Relaxed surfaces of C2S3 (P21/c)

Miller indices refer to the conventional cell with roughly a = 5.8 Å, b = 6.6 Å, c = 10.8 Å, beta = 109.2°. A slab's termination, or an adsorbate's site, needn't be the most stable one. Unless it was free, the lattice is the bulk crystal's, which may come from another functional.

A (10-1) slab (16 C and 24 S atoms), relaxed in r2SCAN+rVV10:
40
Lattice="6.6752 0 0 0 10.1812 0 0 0 25.4494" pbc="T T F"
S 1.247 5.594 6.828
S 3.442 3.696 7.5
S 5.332 7.079 7.578
C 2.094 4.542 7.923
C 6.668 6.045 7.924
C 4.564 6.942 9.136
C 0.045 5.504 9.175
S 1.37 4.441 9.502
S 3.177 7.727 9.521
S 2.192 1.042 9.553
S 5.428 5.914 10.249
S 4.755 2.565 10.347
S 6.591 9.438 10.27
C 1.27 0.101 10.687
C 3.404 1.543 10.675
C 3.284 1.085 11.956
C 5.402 2.544 11.956
S 1.922 0.083 12.297
S 0.05 3.435 12.382
S 1.173 6.904 12.374
S 4.51 1.562 13.076
S 3.388 5.031 13.067
S 5.259 8.384 13.153
C 2.065 5.922 13.494
C 6.622 7.381 13.493
C 0.066 6.923 14.775
C 4.607 8.365 14.762
S 1.418 5.901 15.102
S 2.091 2.552 15.2
S 3.253 9.209 15.18
S 6.515 0.739 15.928
S 4.707 4.025 15.947
S 5.529 7.424 15.896
C 1.226 1.525 16.314
C 3.383 2.962 16.274
C 3.33 2.421 17.526
C 5.432 3.925 17.526
S 1.994 1.387 17.872
S 0.104 4.77 17.949
S 4.584 2.872 18.622

A (10-2) slab (24 C and 36 S atoms), relaxed in r2SCAN+rVV10:
60
Lattice="6.6752 0 0 0 12.8126 0 0 0 25.4267" pbc="T T F"
S 4.687 0.803 6.813
S 1.24 5.545 6.791
S 5.326 7.209 6.813
S 2.098 11.951 6.791
C 3.356 0.017 7.577
C 6.657 6.424 7.577
S 3.439 4.144 8.229
C 2.09 5.091 8.236
S 6.574 10.55 8.229
C 1.248 11.497 8.236
C 5.448 1.376 8.272
S 0.15 2.267 8.272
C 4.565 7.783 8.272
S 3.188 8.674 8.272
C 3.302 0.083 8.939
C 0.035 6.489 8.939
S 4.589 0.928 9.724
S 1.367 5.691 9.697
S 5.423 7.335 9.724
S 1.971 12.097 9.697
S 2.141 2.702 11.236
S 1.197 9.108 11.236
S 4.745 4.35 11.289
S 5.268 10.756 11.289
C 3.387 3.59 12.035
C 6.626 9.996 12.035
S 6.604 1.318 12.679
C 1.261 2.292 12.677
C 5.414 5.007 12.749
S 0.071 5.981 12.748
S 3.409 7.724 12.679
C 2.076 8.698 12.677
C 4.599 11.413 12.749
S 3.267 12.388 12.748
C 3.288 3.709 13.392
C 0.05 10.116 13.392
S 1.93 2.949 14.137
S 1.408 9.356 14.137
S 4.535 4.597 14.191
S 5.478 11.003 14.191
S 5.308 1.608 15.729
S 2.086 6.371 15.703
S 4.705 8.014 15.729
S 1.252 12.777 15.703
C 6.64 0.81 16.488
C 3.373 7.216 16.488
C 4.585 2.208 17.191
S 3.236 3.155 17.197
S 6.525 5.032 17.155
C 1.227 5.923 17.155
C 5.428 8.615 17.191
S 0.101 9.562 17.197
S 3.487 11.438 17.155
C 2.11 12.329 17.155
C 0.018 0.875 17.85
C 3.32 7.282 17.85
S 1.349 0.09 18.614
S 5.436 1.754 18.636
S 1.988 6.496 18.614
S 4.577 8.16 18.636

A (100) slab (16 C and 24 S atoms), relaxed in r2SCAN+rVV10:
40
Lattice="6.6752 0 0 0 10.4488 0 0 0 23.0215" pbc="T T F"
S 3.406 2.179 6.75
S 6.607 7.404 6.75
S 1.134 4.077 7.107
S 2.203 9.302 7.107
C 2.049 2.662 7.548
C 1.288 7.886 7.548
C 6.6 3.903 8.329
C 3.413 9.128 8.329
S 5.26 4.955 8.609
S 4.753 10.179 8.609
S 1.385 1.776 8.89
S 1.952 7 8.89
C 0.034 2.82 9.154
C 3.303 8.045 9.154
C 4.596 4.062 9.942
C 5.417 9.287 9.942
S 5.477 2.623 10.35
S 4.536 7.847 10.35
S 3.27 4.577 10.779
S 0.068 9.801 10.779
S 3.406 0.34 12.242
S 6.607 5.565 12.242
S 1.198 2.294 12.672
S 2.14 7.519 12.672
C 2.079 0.855 13.08
C 1.258 6.079 13.08
C 6.641 2.097 13.867
C 3.372 7.321 13.867
S 5.29 3.141 14.132
S 4.723 8.366 14.132
S 1.922 5.187 14.412
S 1.416 10.411 14.412
C 0.075 1.014 14.692
C 3.263 6.238 14.692
C 4.626 2.256 15.474
C 5.387 7.48 15.474
S 5.541 0.84 15.915
S 4.472 6.064 15.915
S 3.269 2.738 16.272
S 0.069 7.962 16.272

A (10-4) slab (32 C and 48 S atoms), relaxed in r2SCAN+rVV10:
80
Lattice="6.6752 0 0 0 21.9831 0 0 0 24.5461" pbc="T T F"
S 4.7 5.191 6.733
S 5.312 16.182 6.733
S 2.123 3.65 7.404
S 1.215 14.642 7.404
S 0.145 7.152 7.45
S 3.193 18.144 7.45
C 3.361 4.799 7.748
C 6.652 15.79 7.748
C 5.44 6.348 7.809
C 4.573 17.34 7.809
C 1.253 3.856 8.894
C 3.288 5.445 8.948
C 2.084 14.847 8.894
C 0.049 16.437 8.948
S 6.585 2.985 9.284
S 4.554 6.571 9.301
S 4.688 10.344 9.346
S 3.428 13.976 9.284
S 5.459 17.562 9.301
S 5.325 21.336 9.346
S 1.954 5.032 9.965
S 2.071 8.867 9.997
S 1.384 16.024 9.965
S 1.266 19.859 9.997
S 3.192 1.302 10.058
S 0.146 12.294 10.058
C 4.57 0.493 10.427
C 3.349 9.966 10.365
C 5.443 11.485 10.427
C 6.664 20.957 10.365
C 1.24 9.035 11.512
C 2.098 20.026 11.512
C 3.295 10.596 11.574
C 0.043 21.587 11.574
S 5.433 0.703 11.931
S 6.586 8.145 11.918
S 4.579 11.695 11.931
S 3.426 19.136 11.918
S 5.295 4.47 11.955
S 4.718 15.462 11.955
S 1.242 2.966 12.615
S 3.249 6.517 12.628
S 1.958 10.191 12.591
S 2.096 13.958 12.615
S 0.089 17.508 12.628
S 1.38 21.183 12.591
C 6.632 4.066 12.972
C 4.577 5.627 13.034
C 3.38 15.057 12.972
C 5.435 16.618 13.034
C 2.105 3.177 14.119
C 1.232 14.168 14.119
C 0.011 4.695 14.181
C 3.326 15.687 14.181
S 3.484 2.368 14.488
S 5.409 5.794 14.549
S 6.529 13.359 14.488
S 4.604 16.786 14.549
S 5.292 9.629 14.581
S 4.721 20.621 14.581
S 1.35 4.317 15.2
S 1.216 8.091 15.245
S 1.987 15.309 15.2
S 2.121 19.082 15.245
S 0.09 0.685 15.262
S 3.248 11.677 15.262
C 6.626 9.216 15.598
C 3.387 20.208 15.598
C 4.591 10.806 15.652
C 5.422 21.797 15.652
C 2.102 8.313 16.737
C 1.236 19.304 16.737
C 0.024 9.863 16.798
C 3.314 20.854 16.798
S 4.553 0.02 17.142
S 3.482 7.509 17.096
S 5.46 11.011 17.142
S 6.53 18.501 17.096
S 1.363 9.471 17.813
S 1.975 20.462 17.813

A (11-2) slab (24 C and 36 S atoms), relaxed in r2SCAN+rVV10 with the first 24 atoms held:
60
Lattice="8.8075 0 0 3.4984 11.6609 0 0 0 26.7248" pbc="T T F"
C 5.311 10.942 11.336
C 8.589 5.396 11.792
S 9.511 10.341 11.902
C 7.795 10.527 11.87
S 2.23 2.474 12.389
S 4.056 4.828 12.411
S 7.374 4.386 12.511
S 9.2 6.739 12.533
S 5.416 10.534 13.021
C 2.84 3.817 13.131
C 7.133 10.348 13.052
C 9.617 9.932 13.586
C 4.24 5.879 13.769
S 5.329 7.213 13.894
S 8.39 1.568 14.191
S 5.456 2.006 14.293
S 11.033 9.511 14.325
S 8.098 9.949 14.427
S 2.352 4.304 14.724
C 3.441 5.637 14.85
C 6.871 1.585 15.032
C 4.841 7.7 15.488
S 2.265 0.983 15.597
C 0.548 1.169 15.566
S 10.483 8.616 6.852
S 7.531 8.988 6.988
C 8.956 8.627 7.701
S 4.367 7.997 8.202
C 2.658 8.23 8.218
S 6.061 0.116 8.716
S 7.915 2.441 8.774
C 10.826 8.073 9.412
S 9.107 8.25 9.401
C 6.659 1.451 9.46
C 4.513 7.601 9.888
C 8.046 3.521 10.11
S 9.113 4.867 10.224
S 6.835 10.958 10.499
S 5.932 7.172 10.614
S 3.889 11.285 10.584
S 3.014 7.663 10.762
S 6.129 1.97 11.037
C 7.221 3.301 11.174
S 7.105 4.775 16.077
S 9.028 7.058 16.135
S 3.634 6.68 16.207
S 5.446 9.034 16.241
C 8.693 0.984 16.746
S 6.98 1.197 16.722
C 7.768 6.07 16.834
C 2.387 0.612 17.295
C 9.186 8.151 17.466
S 10.276 9.487 17.586
S 3.809 0.291 18.041
S 0.851 0.576 18.122
S 7.277 6.599 18.421
C 8.357 7.942 18.529
C 9.751 10.026 19.159
S 8.486 9.044 19.85
S 10.352 11.367 19.886

A (11-1) slab (24 C and 36 S atoms), relaxed in r2SCAN+rVV10 with the first 24 atoms held:
60
Lattice="8.8075 0 0 -1.5608 10.0609 0 0 0 28.1511" pbc="T T F"
C -0.218 2.55 11.601
S 7.374 1.346 11.899
S 4.056 1.794 11.968
C 2.84 0.59 12.266
S 6.83 8.169 12.427
S 3.895 8.538 12.682
S 0.392 3.526 12.784
C 5.311 7.876 13.215
S 0.704 7.108 13.52
C 4.24 2.273 13.617
C -1.013 7.293 13.559
S 2.352 0.457 13.927
S 5.329 3.468 14.224
C 3.441 1.651 14.534
C 7.133 6.692 14.592
S 5.416 6.877 14.631
C 0.81 6.109 14.937
S 7.289 0.398 15.367
S 2.225 5.447 15.469
S -0.71 5.816 15.724
C 4.841 3.335 15.885
S 3.625 2.131 16.183
S 0.307 2.579 16.252
C 7.899 1.375 16.55
S 4.458 8.819 6.817
S 7.888 0.899 7.708
C 5.069 9.787 7.99
S 1.66 7.347 8.157
S 7.521 7.596 8.429
C 0.15 7.03 8.972
S 4.369 6.246 9.149
C 8.03 1.42 9.346
C 2.663 6.493 9.279
S 4.555 9.693 9.654
S 0.289 2.634 9.942
C 7.211 0.823 10.261
C 2.037 5.929 10.353
S 0.318 6.093 10.433
C 4.524 5.299 10.599
S 5.947 4.642 11.124
S 0.666 9.685 11.077
S 3.038 5.064 11.462
S 3.082 8.921 16.689
S 0.173 9.343 17.027
S 5.454 4.3 17.074
C 1.596 8.686 17.552
S 5.802 7.892 17.718
C 4.084 8.056 17.798
C 0.47 3.101 17.89
S 7.392 1.29 18.209
S 1.565 4.292 18.497
C -0.349 2.505 18.805
C 3.457 7.492 18.872
S 1.751 7.739 19.002
C 5.97 6.955 19.179
S 7.407 6.389 19.723
S 4.46 6.638 19.994
C 1.052 4.198 20.161
S -0.207 3.025 20.443
S 1.662 5.167 21.335

A (101) slab (24 C and 36 S atoms), relaxed in r2SCAN+rVV10:
60
Lattice="6.6752 0 0 0 13.4433 0 0 0 28.7815" pbc="T T F"
S 3.507 0.592 6.93
C 2.104 0.715 7.757
S 1.205 2.21 7.915
S 1.341 12.809 8.568
C 6.614 1.581 8.911
S 6.618 5.435 8.853
C 6.674 0.249 9.199
S 5.294 2.452 9.606
C 1.293 5.549 9.787
S 2.222 7.016 9.949
S 5.41 13.045 10.178
C 4.578 1.102 10.429
S 1.938 4.198 10.671
C 3.421 6.357 11.005
S 3.407 10.172 11.008
C 3.297 5.037 11.332
S 3.252 1.246 11.401
S 4.771 7.194 11.683
C 2.063 10.289 11.955
S 1.183 11.775 12.17
S 4.519 4.366 12.352
C 5.415 5.839 12.553
S 1.381 8.925 12.791
S 6.586 1.502 13.154
C 6.617 11.107 13.17
S 0.064 5.964 13.532
C 0.033 9.775 13.461
S 5.268 11.955 13.835
C 1.248 1.627 14.114
S 2.12 3.114 14.333
S 5.458 9.106 14.448
C 4.586 10.592 14.668
S 1.93 0.264 14.947
S 3.401 6.256 15.249
C 3.371 2.444 15.32
C 3.279 1.113 15.612
S 3.249 10.718 15.628
S 4.719 3.294 15.991
C 2.078 6.381 16.229
S 1.182 7.854 16.43
S 4.521 0.444 16.612
C 5.4 1.93 16.827
S 1.433 5.026 17.099
C 6.634 7.182 17.45
S 6.589 10.973 17.381
S 0.069 2.047 17.774
C 0.084 5.862 17.776
S 5.276 8.021 18.11
C 1.241 11.118 18.353
S 2.072 12.618 18.604
S 5.559 5.204 18.833
C 4.631 6.67 18.995
S 1.957 9.767 19.175
C 3.337 11.971 19.582
S 3.28 6.784 19.929
C 3.277 10.639 19.871
S 4.679 12.854 20.214
S 4.543 10.009 20.866
C 5.441 11.504 21.024
S 0.169 11.627 21.851

A (001) slab (16 C and 24 S atoms), relaxed in r2SCAN+rVV10:
40
Lattice="5.7457 0 0 0 6.6752 0 0 0 31.9871" pbc="T T F"
S 2.75 3.498 6.809
S 4.808 1.359 7.069
C 3.293 2.114 7.496
C 4.669 0.018 8.148
S 0.072 5.42 8.333
S 2.405 1.242 8.727
C 3.55 6.636 8.925
C 4.964 4.583 9.591
S 3.44 5.302 10.017
S 5.564 3.25 10.355
S 0.892 6.595 11.738
S 3.045 1.936 12.058
C 1.508 1.254 12.489
C 2.951 3.289 13.126
S 4.125 4.544 13.302
S 0.659 2.121 13.732
C 1.833 3.377 13.906
C 3.275 5.412 14.543
S 1.738 4.73 14.974
S 3.893 0.072 15.292
S 4.961 3.41 16.695
S 1.37 1.392 17.013
C 5.579 2.074 17.444
C 1.276 0.039 18.081
S 2.449 5.459 18.255
S 4.729 1.206 18.685
C 0.157 6.626 18.861
C 1.6 4.591 19.498
S 0.063 5.273 19.929
S 2.216 3.257 20.25
S 3.291 6.587 21.632
S 5.414 1.964 21.97
C 3.89 1.245 22.396
C 5.304 3.299 23.062
S 0.703 4.58 23.26
S 3.037 2.082 23.654
C 4.185 3.356 23.839
C 5.562 5.452 24.491
S 4.046 4.697 24.918
S 0.358 0.16 25.178

A (110) slab (24 C and 36 S atoms), relaxed in r2SCAN+rVV10 with the first 34 atoms held:
60
Lattice="8.8075 0 0 2.1875 10.2172 0 0 0 29.4384" pbc="T T F"
S 6.83 3.618 11.606
S 3.895 3.846 11.993
S 0.704 2.197 12.154
C 5.311 3.022 12.199
C 7.795 2.348 12.267
C 1.279 5.939 12.501
S 5.813 6.779 12.485
S 2.495 7.157 12.735
C 7.029 7.997 12.719
C 0.81 0.696 13.022
C 7.133 1.37 12.953
S 5.416 1.521 13.066
S 4.413 10.089 13.227
S 8.098 0.1 13.614
S 9.599 5.122 13.953
S 7.639 8.388 14.203
C 2.679 6.901 14.434
C 1.88 5.952 15.005
S 5.728 4.465 15.236
S 3.768 7.731 15.485
S 3.081 2.535 15.824
S 8.954 2.763 16.211
S 5.763 1.114 16.372
C 1.562 1.939 16.417
C 4.046 1.265 16.485
C 6.338 4.855 16.719
S 2.064 5.696 16.703
C 3.28 6.914 16.937
S 7.554 6.073 16.953
C 3.385 0.287 17.171
C 8.056 9.83 17.24
S 1.668 0.438 17.284
S 9.472 9.006 17.445
S 6.537 9.234 17.832
S 4.505 6.547 6.784
S 1.695 4.701 7.423
S 7.547 4.826 7.69
S 4.379 3.24 7.904
C 8.967 4.065 7.962
C 2.671 3.431 8.077
C 5.106 6.95 8.257
S 6.366 8.134 8.491
C 4.494 1.735 8.774
C 2.013 2.453 8.764
S 9.101 2.566 8.846
S 5.91 0.92 8.982
S 2.972 1.17 9.399
S 4.574 6.179 9.726
C 6.485 7.936 10.203
C 5.663 7.008 10.778
S 9.473 5.561 11.017
S 7.539 8.793 11.268
S 5.821 4.093 18.187
S 3.882 7.301 18.422
C 7.708 5.867 18.667
C 6.886 4.942 19.241
S 8.825 6.666 19.725
S 7.045 4.68 20.939
C 8.358 5.815 21.189
S 9.062 6.078 22.632

A (111) slab (24 C and 36 S atoms), relaxed in r2SCAN+rVV10 with the first 26 atoms held:
60
Lattice="8.8075 0 0 -2.8717 12.0619 0 0 0 28.2953" pbc="T T F"
S 7.516 4.302 11.749
C 1.279 1.177 11.899
S 5.813 1.97 12.178
S 2.495 2.236 12.545
C 7.029 3.029 12.823
S -2.081 11.966 12.974
S 2.891 7.366 13.839
S 0.21 8.888 13.822
S 2.856 10.902 13.946
C 2.679 1.403 14.046
S 4.413 4.812 14.031
C 1.175 7.468 13.997
C 2.997 5.656 14.126
C 1.88 0.314 14.249
C -1.309 8.123 14.169
S 7.639 2.877 14.35
C 0.513 6.311 14.298
S 6.082 8.967 14.265
S 1.478 4.89 14.473
S -1.204 6.413 14.457
S 3.768 1.813 15.321
C 3.467 10.749 15.472
S -0.807 11.542 15.751
S 4.682 11.809 16.117
C 3.28 0.54 16.396
S 2.979 9.476 16.547
S 4.421 3.877 6.8
C 5.087 3.645 8.268
S 6.375 4.646 8.912
S 4.597 2.355 9.354
S -2.207 9.847 10.175
S 3.921 11.382 10.259
S 0.669 1.339 10.377
C 6.487 3.849 10.441
S -0.667 7.311 10.423
C 4.892 9.961 10.399
C 6.72 8.137 10.489
C 5.674 2.771 10.646
C 2.404 10.617 10.638
C 4.236 8.808 10.717
S 0.999 11.454 10.798
S 5.197 7.386 10.875
S 2.523 8.9 10.89
S -0.835 4.878 17.405
S 5.299 6.392 17.42
S 0.688 2.324 17.497
C 6.259 4.97 17.579
C 4.821 11.007 17.649
C -0.716 3.162 17.657
C 3.776 5.641 17.806
S 3.89 0.378 17.918
C 5.603 3.817 17.896
S 2.355 6.467 17.872
C 4.008 9.93 17.854
S 6.575 2.396 18.036
S 3.894 3.931 18.12
S 5.898 11.424 18.942
S 4.12 9.132 19.383
C 5.408 10.134 20.027
S 6.075 9.902 21.495

A (011) slab (16 C and 24 S atoms), relaxed in r2SCAN+rVV10:
40
Lattice="5.7457 0 0 -2.3925 11.937 0 0 0 26.7808" pbc="T T F"
S -1.536 8.608 6.815
C -0.944 8.88 8.308
S 0.583 9.682 8.622
S 3.18 11.847 8.814
C 4.954 1.272 9.482
S 0.054 2.797 9.487
S 3.939 8.43 9.764
S 3.412 1.32 10.298
C 0.479 9.614 10.35
C 4.645 3.65 10.445
C 3.524 2.965 10.814
S -0.99 5.296 10.949
C -0.635 9.032 10.883
S 1.675 10.161 11.474
S 2.357 3.84 11.741
C 3.211 5.357 11.749
S 0.903 0.693 12.358
S 2.596 6.714 12.453
S -0.704 8.924 12.605
C 0.844 9.641 12.903
C 1.548 0.819 13.877
S 3.097 1.536 14.176
S -0.203 3.746 14.328
S 1.489 9.767 14.422
C -0.818 5.103 15.031
S 0.035 6.62 15.039
S 0.717 0.299 15.307
S 3.383 5.164 15.832
C 3.028 1.427 15.898
C -1.132 7.495 15.967
C 3.494 6.81 16.336
C 1.913 0.846 16.431
S -1.019 9.139 16.483
S 4.199 2.029 17.017
S 2.339 7.663 17.294
C 3.184 9.188 17.298
S 2.566 10.55 17.967
S 1.809 0.778 18.159
C 3.336 1.58 18.473
S 3.929 1.852 19.966

A (012) slab (24 C and 36 S atoms), relaxed in r2SCAN+rVV10 with the first 32 atoms held:
60
Lattice="5.7457 0 0 -2.3925 16.6183 0 0 0 28.466" pbc="T T F"
S -0.176 9.341 11.634
C -0.793 10.86 11.829
S -1.022 15.132 11.911
C -1.117 13.409 11.96
C 1.509 6.452 12.171
S 3.047 7.254 12.231
S 1.738 2.41 12.26
C 3.276 3.212 12.319
C 3.509 12.873 12.531
S 3.414 11.15 12.58
C 3.186 15.422 12.662
S 4.961 0.323 12.857
S 2.335 13.985 13.137
S 3.893 3.841 13.716
S 0.658 6.415 13.685
C 2.952 7.708 13.894
C 1.833 7.318 14.572
S 4.127 8.612 14.781
S 0.892 11.186 14.75
S 2.45 1.042 15.329
S -0.176 14.704 15.609
C -0.793 16.223 15.804
C 1.276 2.153 15.935
S 1.371 3.876 15.886
C 1.509 11.814 16.147
S 1.738 7.772 16.235
S 3.047 12.617 16.206
C 3.276 8.575 16.295
C 0.156 1.618 16.506
C -0.168 4.167 16.637
S -2.331 16.513 16.555
S -0.785 5.686 16.832
S 0.898 0.439 6.792
C 1.477 1.145 8.14
S 2.997 2.015 8.223
S 0.624 1.114 9.673
C 2.892 2.437 9.895
C 1.791 2.015 10.58
S 4.074 3.326 10.785
S 0.91 5.783 10.795
S 0.048 12.3 11.336
S 4.738 2.729 17.128
S 3.888 9.199 17.694
S 0.698 11.727 17.678
C 2.989 13.022 17.883
C 1.887 12.608 18.574
S -1.585 13.936 18.767
S 2.273 6.165 19.299
S 1.934 3.212 19.518
C 1.387 4.734 19.772
S 1.268 9.041 19.831
C 1.129 7.317 19.893
S 1.794 13.047 20.246
C 3.312 13.92 20.3
S -0.139 5.092 20.545
C 0.003 6.812 20.475
C -0.264 9.386 20.586
S -0.848 10.907 20.77
S -1.136 7.96 21.082
S -1.836 14.621 21.644

A (010) slab (16 C and 24 S atoms), relaxed in r2SCAN+rVV10:
40
Lattice="5.7457 0 0 -2.3925 9.8961 0 0 0 30.4469" pbc="T T F"
S 3.163 3.18 6.633
C 2.575 3.878 7.98
S 1.06 3.412 8.735
S 3.415 5.151 8.845
C 1.167 4.504 10.074
C 2.273 5.302 10.131
S 4.192 1.809 10.171
S 0.002 4.722 11.336
C 4.821 1.061 11.492
S 2.374 6.4 11.457
S 0.624 1.474 12.169
C 0.843 5.994 12.172
S 1.582 9.707 12.363
C 0.524 0.406 13.524
S 3.156 3.194 13.463
S 0.233 6.737 13.516
C 2.759 9.522 13.615
S 1.703 0.227 14.775
C 2.533 3.935 14.8
S 2.671 8.452 14.967
S 0.994 3.504 15.48
C -1.536 8.883 15.647
S 3.38 5.175 15.672
C 1.083 4.574 16.832
S 4.302 1.789 16.931
C 2.2 5.354 16.923
S -0.913 8.142 16.983
S -0.095 4.759 18.084
C 4.912 1.046 18.275
S 2.301 6.422 18.278
S 0.698 1.452 18.989
C 0.752 6.009 18.955
S 1.678 9.671 19.111
C 0.596 0.354 20.316
S 0.123 6.757 20.276
C 2.844 9.452 20.373
S 1.739 0.203 21.602
S 2.737 8.36 21.712
C -1.494 8.826 22.467
S -0.906 8.128 23.813
